Relaxed structures from a DFT study of Hf(NH3)F4 adsorbed on Hf/N-terminated HfN(100)

They can include metastable forms and reference structures, such as a clean host or a free molecule. Learned potentials proposed many of the starting structures, and made any amorphous part.

A slab (F4H3Hf41N41), relaxed in rev-vdW-DF2 with the first 40 atoms held:
89
Lattice="10.1277 0 0 0 10.1277 0 0 0 25" pbc="T T F"
N 0.01 0 6
Hf 5.074 0 6
N 3.048 1.013 6
Hf 8.112 1.013 6
Hf 1.023 2.026 6
N 6.087 2.026 6
Hf 4.061 3.038 6
N 9.125 3.038 6
N 2.035 4.051 6
Hf 7.099 4.051 6
Hf 0.01 5.064 6
N 5.074 5.064 6
Hf 3.048 6.077 6
N 8.112 6.077 6
N 1.023 7.089 6
Hf 6.087 7.089 6
N 4.061 8.102 6
Hf 9.125 8.102 6
Hf 2.035 9.115 6
N 7.099 9.115 6
Hf 0.01 0 8.265
N 5.074 0 8.265
Hf 3.048 1.013 8.265
N 8.112 1.013 8.265
N 1.023 2.026 8.265
Hf 6.087 2.026 8.265
N 4.061 3.038 8.265
Hf 9.125 3.038 8.265
Hf 2.035 4.051 8.265
N 7.099 4.051 8.265
N 0.01 5.064 8.265
Hf 5.074 5.064 8.265
N 3.048 6.077 8.265
Hf 8.112 6.077 8.265
Hf 1.023 7.089 8.265
N 6.087 7.089 8.265
Hf 4.061 8.102 8.265
N 9.125 8.102 8.265
N 2.035 9.115 8.265
Hf 7.099 9.115 8.265
Hf 8.105 1.002 10.524
Hf 1.023 2.026 10.518
Hf 4.068 3.049 10.524
Hf 7.094 4.074 10.527
Hf -0.001 5.071 10.524
N 5.074 5.059 10.549
Hf 3.072 6.082 10.527
N 8.117 6.077 10.549
N 4.056 8.102 10.549
Hf 9.101 8.097 10.527
Hf 2.046 9.108 10.524
N 7.099 9.12 10.549
Hf 5.079 10.104 10.527
N 3.053 1.014 10.559
N 6.087 2.026 10.555
N 9.12 3.037 10.559
N 2.034 4.056 10.559
N 1.023 7.09 10.555
Hf 6.087 7.089 10.636
N 0.011 10.123 10.559
Hf 0.025 0 12.704
Hf 3.048 1.028 12.704
Hf 6.087 2.026 12.696
Hf 9.125 3.024 12.704
Hf 2.021 4.051 12.704
Hf 1.022 7.089 12.696
N 5.068 0.013 12.819
N 8.124 1.028 12.837
N 1.022 2.026 12.841
N 4.049 3.023 12.837
N 7.105 4.038 12.82
Hf 5.042 4.998 12.784
N 0.026 5.052 12.837
Hf 8.177 6.045 12.784
N 3.035 6.071 12.82
Hf 3.995 8.135 12.784
N 9.138 8.108 12.82
N 2.02 9.127 12.837
Hf 7.131 9.18 12.784
N 6.087 7.09 12.864
Hf 6.087 7.089 14.937
F 5.165 5.238 15.044
F 7.936 6.17 15.045
F 4.236 8.012 15.044
F 7.008 8.938 15.045
N 6.032 7.071 17.337
H 5.818 6.131 17.688
H 5.304 7.701 17.69
H 6.92 7.361 17.757

A slab (F4H3Hf41N41), relaxed in rev-vdW-DF2 with the first 40 atoms held:
89
Lattice="10.1277 0 0 0 10.1277 0 0 0 25" pbc="T T F"
N 0.01 0 6
Hf 5.074 0 6
N 3.048 1.013 6
Hf 8.112 1.013 6
Hf 1.023 2.026 6
N 6.087 2.026 6
Hf 4.061 3.038 6
N 9.125 3.038 6
N 2.035 4.051 6
Hf 7.099 4.051 6
Hf 0.01 5.064 6
N 5.074 5.064 6
Hf 3.048 6.077 6
N 8.112 6.077 6
N 1.023 7.089 6
Hf 6.087 7.089 6
N 4.061 8.102 6
Hf 9.125 8.102 6
Hf 2.035 9.115 6
N 7.099 9.115 6
Hf 0.01 0 8.265
N 5.074 0 8.265
Hf 3.048 1.013 8.265
N 8.112 1.013 8.265
N 1.023 2.026 8.265
Hf 6.087 2.026 8.265
N 4.061 3.038 8.265
Hf 9.125 3.038 8.265
Hf 2.035 4.051 8.265
N 7.099 4.051 8.265
N 0.01 5.064 8.265
Hf 5.074 5.064 8.265
N 3.048 6.077 8.265
Hf 8.112 6.077 8.265
Hf 1.023 7.089 8.265
N 6.087 7.089 8.265
Hf 4.061 8.102 8.265
N 9.125 8.102 8.265
N 2.035 9.115 8.265
Hf 7.099 9.115 8.265
Hf 5.065 0.011 10.527
Hf 8.138 1.022 10.522
Hf 4.04 3.036 10.534
Hf 7.111 4.048 10.522
Hf 0.02 5.047 10.523
Hf 3.044 6.068 10.523
Hf 6.086 7.093 10.517
Hf 9.134 8.117 10.517
Hf 2.031 9.139 10.52
N 3.048 1.017 10.558
Hf 1.027 2.033 10.605
N 6.092 2.029 10.552
N 9.129 3.04 10.562
N 2.029 4.044 10.569
N 5.078 5.061 10.56
N 8.116 6.084 10.552
N 1.024 7.095 10.56
N 4.056 8.104 10.551
N 7.101 9.124 10.551
N 0.012 10.127 10.566
Hf 6.093 2.031 12.695
Hf 5.093 5.078 12.715
Hf 8.115 6.094 12.696
Hf 1.027 7.095 12.705
Hf 4.065 8.094 12.698
Hf 7.089 9.118 12.696
N 5.093 0 12.843
Hf 3.11 0.993 12.783
N 8.107 1.016 12.803
N 4.084 3.05 12.837
Hf 9.08 3.085 12.796
Hf 2.064 4.12 12.793
N 7.096 4.067 12.838
N 10.127 5.097 12.804
N 6.091 7.098 12.847
N 9.124 8.107 12.828
N 2.044 9.108 12.795
Hf 10.124 10.102 12.819
N 1.029 2.022 12.895
N 3.059 6.097 12.86
F 0.161 0.258 14.934
F 9.333 2.95 14.94
F 2.825 0.992 14.966
Hf 1.114 2.143 15.199
H 3.657 3.452 15.656
N 2.816 3.378 16.24
H 2.523 4.333 16.468
F 0.659 2.116 17.099
H 3.057 2.907 17.125
